Relaxed structures from a DFT study of a Ge dangling bond (backed by two Ge and one O) near the interface of Al2O3 on Ge(001)

They can include metastable forms and reference structures, such as a clean host or a free molecule. Learned potentials proposed many of the starting structures, and made any amorphous part.

A reaction's end (Al52FGe96H4O90, net moment 1 μB), relaxed in r2SCAN under constraints:
243
Lattice="11.3521 0 0 0 11.3521 0 0.9681 0.4424 29.8057" pbc="T T T"
O 8.517 8.711 0.088
Ge 4.975 10.454 0.347
Ge 4.384 4.21 0.49
Ge 2.07 1.938 0.564
Ge 7.459 1.356 0.674
Ge 10.614 4.854 0.76
Ge 1.084 6.538 0.825
Ge 7.459 7.403 0.837
Ge 9.864 9.674 0.888
Ge 3.371 0.262 1.902
Ge 5.953 2.88 1.902
Ge 0.317 3.018 1.955
Ge 3.078 5.719 1.977
Ge 5.818 8.722 2.013
Ge 8.852 5.82 2.107
Ge 0.229 8.452 2.103
Ge 8.78 0.05 2.199
Ge 1.754 10.105 3.24
Ge 10.292 1.534 3.406
Ge 7.334 4.362 3.357
Ge 4.473 7.198 3.379
Ge 4.619 1.569 3.513
Ge 1.759 4.297 3.494
Ge 7.335 9.975 3.538
Ge 10.178 7.201 3.64
Ge 0.361 0.11 4.799
Ge 8.797 2.948 4.789
Ge 5.939 5.796 4.802
Ge 3.084 8.656 4.776
Ge 5.981 0.107 4.91
Ge 3.163 2.932 4.926
Ge 0.315 5.734 4.894
Ge 8.774 8.632 4.987
Ge 4.518 10.034 6.25
Ge 1.732 1.502 6.3
Ge 7.414 1.54 6.281
Ge 10.211 4.339 6.264
Ge 4.562 4.396 6.288
Ge 1.699 7.23 6.259
Ge 7.343 7.175 6.307
Ge 10.253 10.086 6.273
Ge 8.838 0.138 7.703
Ge 0.277 2.934 7.681
Ge 5.98 2.962 7.688
Ge 3.132 5.818 7.68
Ge 8.806 5.766 7.684
Ge 0.278 8.63 7.688
Ge 5.934 8.633 7.684
Ge 3.143 11.437 7.703
Ge 4.562 1.526 9.113
Ge 10.236 1.547 9.133
Ge 1.701 4.379 9.092
Ge 7.408 4.358 9.107
Ge 4.533 7.228 9.106
Ge 10.206 7.202 9.117
Ge 1.703 10.04 9.094
Ge 7.382 10.054 9.094
Ge 3.09 2.921 10.511
Ge 8.806 2.949 10.542
Ge 5.987 5.81 10.465
Ge 11.648 5.796 10.541
Ge 3.099 8.629 10.505
Ge 8.781 8.63 10.531
Ge 6.008 11.495 10.546
Ge 11.673 11.477 10.504
Ge 4.558 4.38 11.817
Ge 4.509 10.066 11.877
Ge 10.225 10.099 11.883
Ge 1.685 1.509 12.005
Ge 7.435 1.548 12.017
Ge 10.251 4.333 11.952
Ge 7.346 7.2 11.954
Ge 1.696 7.258 11.971
Ge 3.174 5.767 13.25
Ge 5.931 3.031 13.304
Ge 8.826 5.769 13.321
Ge 5.868 8.657 13.303
Ge 11.621 8.755 13.349
Ge 3.14 11.423 13.392
Ge 8.95 11.501 13.414
Ge 11.553 2.854 13.457
Ge 1.801 4.306 14.635
Ge 7.352 10.082 14.601
Ge 4.65 1.484 14.724
Ge 4.469 7.199 14.749
Ge 10.19 7.295 14.681
Ge 7.446 4.319 14.769
Ge 1.635 10.149 14.912
Ge 10.122 1.618 15.145
Ge 11.763 5.873 15.827
Ge 6.452 0.489 15.977
Ge 6.257 6.055 15.981
Ge 8.559 8.57 16.022
Ge 3.108 2.787 16.095
Ge 2.773 8.358 16.144
Ge 7.933 2.473 16.362
Ge 0.565 0.438 16.56
O 7.462 7.236 16.671
O 1.488 7.059 16.82
H 11.041 5.181 16.997
O 1.768 1.907 17.082
O 6.371 3.139 17.366
O 9.106 9.495 17.372
H 5.947 11.517 17.37
O 3.58 9.128 17.456
O 3.577 3.55 17.638
O 5.768 5.85 17.711
O 8.703 2.328 18.048
O 11.706 11.003 18.081
O 6.476 9.158 18.186
Al 5.242 4.225 18.384
Al 6.598 7.349 18.531
Al 1.84 3.147 18.56
Al 0.99 6.764 18.581
Al 4.781 9.179 18.675
O 1.681 5.092 18.804
Al 7.045 2.416 18.966
O 11.41 3.061 18.97
Al 8.346 9.372 18.976
O 5.77 1.283 19.214
O 1.272 8.33 19.189
O 10.749 6.213 19.324
O 8.135 7.577 19.384
Al 11.694 9.783 19.376
Al 9.866 2.223 19.522
O 5.056 7.681 19.564
O 6.606 3.958 19.719
O 4.361 4.777 19.818
O 10.059 9.168 19.828
O 4.453 10.394 19.917
Al 11.2 4.583 20.022
O 7.705 10.659 20.034
O 2.486 3.012 20.216
Al 6.021 11.293 20.203
O 8.104 1.891 20.336
Al 2.705 4.929 20.324
Al 9.783 7.439 20.317
O 10.262 0.7 20.545
O 9.766 3.744 20.669
O 1.353 10.702 20.689
Al 5.621 4.431 21.122
O 2.955 6.58 21.075
Al 3.091 10.478 21.077
Al 8.542 0.319 21.335
O 1.057 4.971 21.279
Al 4.523 7.503 21.254
Al 11.617 0.448 21.645
Al 8.403 3.125 21.592
O 5.65 6.131 21.688
O 11.171 7.391 21.714
O 8.776 6.983 21.808
Al 2.716 2.397 21.863
Al 1.397 6.621 21.92
O 3.442 0.658 22.002
O 3.506 8.999 22.005
O 6.267 11.532 21.978
O 4.566 3.298 22.05
O 6.238 8.521 22.1
O 0.964 1.9 22.324
O 7.257 4.217 22.323
Al 7.071 6.987 22.267
O 8.819 1.678 22.563
O 8.5 10.343 22.665
Al 4.905 0.609 23.037
Al 10.039 7.116 23.046
Al 6.761 9.874 23.102
O 11.276 10.897 23.154
O 2.566 3.274 23.486
O 1.731 6.715 23.582
Al 4.287 3.48 23.794
Al 3.856 9.082 23.76
O 7.389 6.449 23.937
O 5.113 10.393 23.856
Al 0.896 2.707 24.049
Al 9.758 10.255 23.957
Al 7.106 4.596 24.079
O 10.395 5.801 24.218
O 10.004 8.467 24.172
O 4.794 1.831 24.296
Al 8.871 1.841 24.274
O 10.303 2.9 24.425
O 4.432 7.618 24.403
O 5.294 4.793 24.495
O 7.376 2.768 24.559
Al 1.048 10.926 24.56
Al 12.141 5.941 24.722
O 2.609 10.06 24.655
O 7.133 9.118 24.826
O 9.043 11.573 24.986
O 1.344 1.246 25.055
O 0.866 4.256 25.192
Al 9.949 4.418 25.379
Al 4.889 6.342 25.438
Al 7.633 7.463 25.366
O 8.17 4.731 25.643
O 11.235 10.068 25.589
Al 10.708 8.258 25.936
Al 5.23 1.523 26.003
O 12.021 6.995 26.14
O 6.591 11.737 26.125
Al 7.328 3.273 26.312
Al 6.421 9.981 26.258
O 9.035 7.636 26.402
Al 3.234 10.148 26.381
O 6.334 6.872 26.466
O 3.767 0.635 26.575
O 2.742 3.111 26.692
O 5.667 3.051 26.738
O 3.755 5.887 26.724
Al 8.399 11.673 26.721
Al 2.078 1.471 26.777
O 8.5 2.146 26.908
Al 0.886 3.87 26.974
O 2.759 8.519 26.969
O 4.878 9.639 26.957
O 10.426 4.081 27.052
O 1.698 10.997 27.231
Al 2.136 6.852 27.287
O 7.907 9.96 27.317
Al 11.258 10.561 27.438
O 11.897 2.188 27.463
Al 3.444 4.367 27.64
O 10.695 8.9 27.649
O 9.983 11.74 27.575
Al 10.116 2.28 27.767
H 4.394 0.745 27.872
O 1.758 5.115 27.884
Al 8.967 8.655 27.951
Al 6.394 6.806 28.276
Al 3.907 8.635 28.424
F 5.062 1.043 28.569
O 6.212 5.175 28.875
O 8 7.431 28.897
O 2.544 7.372 28.99
Al 2.104 11.046 29.021
O 2.444 1.392 29.053
O 5.259 7.796 29.055
H 10.991 5.01 29.2
O 11.76 10.719 29.302
O 9.572 2.572 29.43
O 3.928 3.771 29.381
O 3.381 10.009 29.388
O 7.398 0.537 29.729

A reaction's end (Al52FGe96H4O90, net moment 1 μB), relaxed in r2SCAN:
243
Lattice="11.3521 0 0 0 11.3521 0 0.9681 0.4424 29.8057" pbc="T T T"
O 8.515 8.713 0.078
Ge 4.935 10.661 0.14
Ge 2.056 1.945 0.545
Ge 4.39 4.211 0.495
Ge 7.495 1.389 0.675
Ge 10.584 4.873 0.77
Ge 7.421 7.432 0.845
Ge 1.075 6.529 0.852
Ge 9.861 9.677 0.884
Ge 3.379 0.291 1.883
Ge 5.963 2.889 1.908
Ge 0.283 3.011 1.929
Ge 5.713 8.774 1.901
Ge 3.075 5.709 1.991
Ge 8.828 5.849 2.112
Ge 0.226 8.459 2.107
Ge 8.766 0.043 2.203
Ge 1.765 10.114 3.228
Ge 10.284 1.523 3.403
Ge 7.335 4.371 3.365
Ge 4.493 7.205 3.357
Ge 4.616 1.58 3.512
Ge 1.743 4.275 3.48
Ge 7.282 9.945 3.487
Ge 10.171 7.209 3.643
Ge 0.363 0.107 4.791
Ge 8.796 2.945 4.786
Ge 5.931 5.796 4.802
Ge 3.091 8.649 4.758
Ge 5.978 0.098 4.889
Ge 3.156 2.934 4.927
Ge 0.31 5.729 4.883
Ge 8.75 8.645 4.965
Ge 1.698 7.229 6.244
Ge 4.514 10.033 6.239
Ge 1.728 1.5 6.297
Ge 7.405 1.533 6.269
Ge 10.207 4.339 6.259
Ge 4.555 4.399 6.288
Ge 7.339 7.178 6.298
Ge 10.242 10.085 6.259
Ge 8.832 0.138 7.694
Ge 0.274 2.934 7.677
Ge 5.973 2.956 7.68
Ge 3.126 5.821 7.676
Ge 8.8 5.768 7.677
Ge 0.27 8.627 7.672
Ge 5.929 8.633 7.677
Ge 3.139 11.434 7.698
Ge 4.558 1.522 9.109
Ge 10.23 1.546 9.126
Ge 1.698 4.379 9.087
Ge 7.402 4.356 9.097
Ge 4.529 7.229 9.101
Ge 10.203 7.201 9.11
Ge 1.696 10.035 9.084
Ge 7.378 10.053 9.088
Ge 3.087 2.919 10.506
Ge 8.801 2.949 10.536
Ge 5.983 5.808 10.458
Ge 11.644 5.795 10.537
Ge 3.094 8.629 10.5
Ge 8.778 8.629 10.524
Ge 6.004 11.492 10.543
Ge 11.669 11.474 10.496
Ge 4.555 4.379 11.812
Ge 10.246 4.332 11.948
Ge 7.343 7.198 11.948
Ge 4.504 10.065 11.874
Ge 10.222 10.098 11.878
Ge 1.68 1.507 12
Ge 7.431 1.548 12.012
Ge 1.692 7.257 11.967
Ge 3.171 5.765 13.246
Ge 5.93 3.032 13.301
Ge 8.821 5.768 13.317
Ge 5.866 8.655 13.298
Ge 11.618 8.754 13.346
Ge 3.137 11.424 13.389
Ge 8.945 11.498 13.41
Ge 11.549 2.853 13.453
Ge 1.797 4.304 14.632
Ge 7.347 10.081 14.6
Ge 4.647 1.486 14.72
Ge 4.468 7.196 14.745
Ge 10.187 7.294 14.676
Ge 7.446 4.315 14.769
Ge 1.635 10.147 14.91
Ge 10.121 1.612 15.142
Ge 11.76 5.873 15.824
Ge 6.448 0.491 15.974
Ge 6.255 6.051 15.979
Ge 8.558 8.57 16.019
Ge 3.106 2.788 16.093
Ge 2.775 8.356 16.141
Ge 7.94 2.466 16.359
Ge 0.565 0.434 16.559
O 7.458 7.237 16.674
O 1.486 7.059 16.82
H 11.039 5.184 16.997
O 1.767 1.906 17.084
O 6.375 3.139 17.373
O 9.111 9.488 17.373
H 5.935 11.511 17.363
O 3.581 9.122 17.457
O 3.577 3.548 17.64
O 5.769 5.847 17.712
O 8.706 2.326 18.052
O 11.709 11.003 18.086
O 6.483 9.16 18.19
Al 5.245 4.222 18.383
Al 6.606 7.347 18.523
Al 1.841 3.142 18.558
Al 0.99 6.762 18.578
Al 4.787 9.177 18.67
O 1.681 5.089 18.807
Al 7.05 2.418 18.968
O 11.412 3.059 18.975
Al 8.349 9.37 18.975
O 5.772 1.291 19.224
O 1.274 8.325 19.194
O 10.75 6.211 19.328
O 8.138 7.575 19.387
Al 11.697 9.779 19.375
Al 9.868 2.222 19.524
O 5.062 7.678 19.56
O 6.615 3.96 19.726
O 4.364 4.769 19.822
O 10.062 9.167 19.831
O 4.458 10.393 19.914
Al 11.203 4.582 20.024
O 7.711 10.658 20.036
O 2.485 3.008 20.218
Al 6.027 11.292 20.197
O 8.109 1.89 20.34
Al 2.706 4.926 20.322
Al 9.785 7.439 20.318
O 10.264 0.702 20.557
O 9.769 3.743 20.676
O 1.357 10.699 20.693
Al 5.623 4.426 21.123
O 2.96 6.575 21.073
Al 3.096 10.476 21.07
Al 4.527 7.495 21.244
Al 8.541 0.322 21.339
O 1.06 4.97 21.282
Al 11.621 0.443 21.649
Al 8.405 3.124 21.595
O 5.654 6.126 21.691
O 11.177 7.394 21.716
O 8.78 6.986 21.815
Al 2.719 2.393 21.863
Al 1.402 6.62 21.918
O 3.447 0.655 22.002
O 3.513 8.995 21.998
O 6.277 11.532 21.974
O 4.571 3.29 22.053
O 6.24 8.517 22.107
O 0.973 1.889 22.339
O 7.258 4.207 22.34
Al 7.074 6.983 22.271
O 8.807 1.678 22.575
O 8.504 10.344 22.67
Al 4.914 0.611 23.026
Al 10.047 7.12 23.047
Al 6.768 9.872 23.103
O 11.282 10.899 23.165
O 2.57 3.273 23.488
O 1.741 6.717 23.581
Al 3.876 9.079 23.744
Al 4.288 3.483 23.793
O 7.39 6.443 23.941
O 5.121 10.396 23.851
Al 9.761 10.255 23.958
Al 0.908 2.7 24.059
Al 7.108 4.592 24.092
O 10.406 5.8 24.213
O 10.017 8.47 24.178
O 4.796 1.828 24.298
Al 8.875 1.835 24.287
O 10.312 2.891 24.431
O 4.431 7.622 24.42
O 5.295 4.787 24.506
O 7.376 2.759 24.596
O 2.619 10.054 24.649
Al 1.057 10.931 24.565
Al 12.151 5.941 24.719
O 7.137 9.112 24.827
O 9.061 11.569 25
O 1.371 1.244 25.081
O 0.871 4.254 25.194
Al 9.968 4.418 25.373
Al 4.888 6.34 25.448
Al 7.64 7.458 25.371
O 8.189 4.737 25.642
O 11.269 10.06 25.606
Al 10.716 8.253 25.944
Al 5.322 1.557 25.974
O 12.023 6.979 26.147
O 6.618 11.727 26.116
Al 7.365 3.295 26.348
Al 6.427 9.974 26.258
O 9.043 7.637 26.405
Al 3.208 10.056 26.363
O 6.34 6.863 26.466
O 3.828 0.657 26.58
O 2.754 3.105 26.689
O 3.753 5.873 26.728
Al 8.419 11.666 26.744
Al 2.066 1.485 26.827
O 5.704 3.054 26.771
O 8.517 2.142 26.929
O 4.863 9.646 26.929
Al 0.883 3.875 26.978
O 10.429 4.083 27.048
O 2.756 8.473 26.983
O 1.751 10.986 27.229
Al 2.127 6.819 27.307
O 7.91 9.954 27.323
Al 11.281 10.551 27.448
H 4.211 0.579 27.518
O 11.9 2.197 27.485
Al 3.451 4.357 27.649
O 10.01 11.737 27.581
O 10.707 8.894 27.655
Al 10.125 2.284 27.787
O 1.761 5.097 27.898
Al 8.977 8.65 27.968
Al 6.409 6.793 28.278
Al 3.889 8.598 28.456
F 5.159 0.847 28.609
O 6.219 5.163 28.873
O 8.008 7.42 28.895
O 2.5 1.381 28.994
O 2.538 7.352 29.007
O 5.265 7.781 29.041
Al 2.13 11.036 29.038
H 10.985 5.06 29.194
O 11.784 10.719 29.298
O 9.628 2.609 29.45
O 3.936 3.764 29.373
O 3.398 9.991 29.397
O 7.473 0.613 29.64

A reaction's end (Al52FGe96H3O90), relaxed in r2SCAN:
242
Lattice="11.3521 0 0 0 11.3521 0 0.9681 0.4424 29.8057" pbc="T T T"
O 6.419 0.29 0.004
O 8.519 8.763 0.086
Ge 2.042 1.968 0.518
Ge 4.382 4.246 0.483
Ge 5.048 10.669 0.579
Ge 7.54 1.47 0.747
Ge 10.605 4.893 0.729
Ge 1.099 6.547 0.805
Ge 7.483 7.437 0.811
Ge 9.877 9.724 0.869
Ge 0.295 3.049 1.924
Ge 5.989 2.976 1.924
Ge 3.308 0.382 1.961
Ge 3.073 5.74 1.982
Ge 0.255 8.488 2.047
Ge 5.837 8.757 1.967
Ge 8.867 5.869 2.107
Ge 8.811 0.079 2.225
Ge 1.749 10.126 3.24
Ge 10.31 1.571 3.42
Ge 7.352 4.437 3.384
Ge 4.462 7.254 3.352
Ge 4.657 1.639 3.526
Ge 1.758 4.309 3.482
Ge 7.331 10.012 3.532
Ge 10.208 7.255 3.616
Ge 0.379 0.149 4.806
Ge 8.81 2.994 4.795
Ge 5.947 5.873 4.798
Ge 3.089 8.697 4.777
Ge 5.991 0.143 4.915
Ge 3.17 2.969 4.931
Ge 0.319 5.764 4.877
Ge 8.778 8.664 4.967
Ge 1.703 7.256 6.249
Ge 1.75 1.533 6.309
Ge 7.426 1.578 6.281
Ge 10.224 4.378 6.266
Ge 4.569 4.45 6.274
Ge 7.358 7.221 6.313
Ge 4.527 10.069 6.252
Ge 10.254 10.121 6.261
Ge 3.154 0.114 7.711
Ge 8.846 0.171 7.701
Ge 0.289 2.968 7.681
Ge 5.984 3.004 7.677
Ge 8.813 5.798 7.686
Ge 3.136 5.852 7.679
Ge 0.278 8.659 7.675
Ge 5.945 8.671 7.688
Ge 4.573 1.56 9.11
Ge 10.246 1.576 9.131
Ge 1.711 4.409 9.093
Ge 7.415 4.387 9.105
Ge 10.214 7.233 9.117
Ge 4.542 7.257 9.104
Ge 1.707 10.063 9.089
Ge 7.392 10.088 9.097
Ge 6.015 0.173 10.546
Ge 3.097 2.946 10.512
Ge 8.811 2.973 10.54
Ge 5.993 5.834 10.465
Ge 11.654 5.821 10.541
Ge 3.102 8.651 10.502
Ge 8.787 8.656 10.532
Ge 11.679 11.499 10.501
Ge 4.566 4.402 11.818
Ge 4.514 10.088 11.871
Ge 10.233 10.121 11.884
Ge 1.691 1.528 12.004
Ge 7.443 1.569 12.019
Ge 10.256 4.355 11.952
Ge 7.352 7.221 11.954
Ge 1.703 7.277 11.973
Ge 5.936 3.048 13.306
Ge 3.179 5.783 13.252
Ge 8.829 5.786 13.322
Ge 5.87 8.675 13.301
Ge 11.625 8.771 13.349
Ge 3.144 11.437 13.391
Ge 8.955 11.518 13.417
Ge 11.556 2.869 13.456
Ge 1.807 4.315 14.634
Ge 7.358 10.092 14.6
Ge 4.656 1.495 14.722
Ge 10.196 7.31 14.682
Ge 7.452 4.329 14.77
Ge 4.473 7.214 14.752
Ge 1.642 10.158 14.914
Ge 10.127 1.632 15.15
Ge 11.765 5.879 15.825
Ge 6.454 0.494 15.978
Ge 6.26 6.061 15.982
Ge 8.558 8.576 16.024
Ge 3.111 2.792 16.096
Ge 2.771 8.361 16.151
Ge 7.928 2.481 16.369
Ge 0.567 0.439 16.562
O 7.471 7.235 16.666
O 1.493 7.056 16.822
H 11.038 5.185 16.989
O 1.77 1.908 17.079
O 6.374 3.139 17.365
O 9.099 9.503 17.374
H 5.946 11.524 17.371
O 3.576 9.128 17.463
O 3.583 3.547 17.637
O 5.772 5.848 17.71
O 8.701 2.322 18.049
O 11.711 10.992 18.076
O 6.469 9.144 18.183
Al 5.244 4.223 18.389
Al 6.592 7.343 18.544
Al 1.837 3.14 18.564
Al 0.991 6.75 18.587
Al 4.778 9.17 18.684
O 1.685 5.079 18.802
Al 7.044 2.406 18.971
O 11.406 3.05 18.97
Al 8.346 9.363 18.982
O 5.77 1.271 19.203
O 1.27 8.319 19.187
O 10.747 6.198 19.321
O 8.135 7.568 19.382
Al 11.695 9.772 19.378
Al 9.862 2.209 19.527
O 5.051 7.67 19.571
O 6.603 3.948 19.721
O 4.36 4.764 19.821
O 10.059 9.154 19.827
O 4.449 10.39 19.919
Al 11.193 4.569 20.025
O 7.696 10.647 20.034
O 2.488 2.997 20.216
Al 6.013 11.29 20.21
O 8.1 1.878 20.337
Al 2.704 4.912 20.33
Al 9.781 7.424 20.322
O 10.253 0.682 20.539
O 9.761 3.728 20.672
O 1.351 10.689 20.688
Al 5.617 4.412 21.131
O 2.952 6.559 21.083
Al 3.089 10.465 21.082
O 1.053 4.952 21.276
Al 4.522 7.485 21.265
Al 8.53 11.652 21.342
Al 11.605 0.43 21.642
Al 8.401 3.108 21.599
O 5.65 6.11 21.69
O 11.162 7.366 21.712
O 8.772 6.955 21.808
Al 2.716 2.376 21.864
Al 1.391 6.6 21.924
O 3.442 0.643 22.008
O 3.503 8.976 21.991
O 6.265 11.528 21.98
O 4.562 3.282 22.057
O 6.24 8.497 22.098
O 0.954 1.884 22.312
O 7.254 4.194 22.335
Al 7.069 6.962 22.275
O 8.814 1.658 22.562
O 8.489 10.322 22.665
Al 10.034 7.082 23.049
Al 4.904 0.593 23.054
Al 6.752 9.851 23.107
O 11.251 10.873 23.142
O 2.567 3.236 23.489
O 1.703 6.689 23.588
Al 3.847 9.048 23.749
Al 4.289 3.443 23.808
O 5.098 10.361 23.838
O 7.391 6.421 23.945
Al 0.887 2.677 24.04
Al 9.742 10.229 23.964
Al 7.106 4.566 24.097
O 10.374 5.763 24.226
O 9.997 8.436 24.169
O 4.818 1.813 24.314
Al 8.857 1.816 24.273
O 4.424 7.561 24.343
O 10.284 2.877 24.427
O 5.301 4.753 24.521
Al 1.028 10.891 24.541
O 7.367 2.739 24.572
O 2.56 9.983 24.618
Al 12.122 5.901 24.725
O 7.134 9.106 24.826
O 1.305 1.211 25.038
O 9.019 11.553 24.988
O 0.869 4.215 25.18
Al 9.922 4.382 25.392
Al 4.897 6.329 25.422
Al 7.64 7.456 25.361
O 11.207 10.048 25.58
O 8.144 4.691 25.675
Al 10.72 8.237 25.936
Al 5.156 1.44 26.061
O 12.009 6.951 26.146
O 6.565 11.706 26.153
Al 7.287 3.217 26.329
Al 6.393 9.952 26.272
Al 3.206 10.107 26.339
O 3.703 0.54 26.441
O 9.044 7.621 26.4
O 6.339 6.866 26.459
Al 2.111 1.413 26.737
O 2.761 3.068 26.657
O 3.76 5.866 26.7
Al 8.374 11.655 26.722
O 5.636 2.959 26.82
O 4.823 9.479 26.806
O 8.482 2.125 26.944
Al 0.905 3.813 26.956
O 10.441 4.029 27.047
O 2.67 8.512 27.018
O 1.677 10.962 27.227
Al 2.141 6.811 27.278
O 7.901 9.938 27.315
Al 11.253 10.559 27.431
O 11.931 2.14 27.484
Al 3.467 4.329 27.597
O 9.966 11.723 27.569
O 10.707 8.89 27.658
Al 10.13 2.251 27.764
O 1.771 5.06 27.862
Al 8.975 8.652 27.927
Al 6.397 6.837 28.267
Al 3.891 8.626 28.431
F 5.479 10.895 28.76
O 6.205 5.207 28.87
O 8.026 7.431 28.894
O 2.61 1.338 29.014
O 2.651 7.229 28.982
Al 2.126 11.018 28.996
O 5.305 7.865 29.058
H 10.978 5.048 29.17
O 11.75 10.807 29.3
O 9.645 2.594 29.443
O 3.953 3.765 29.37
O 3.219 9.852 29.51
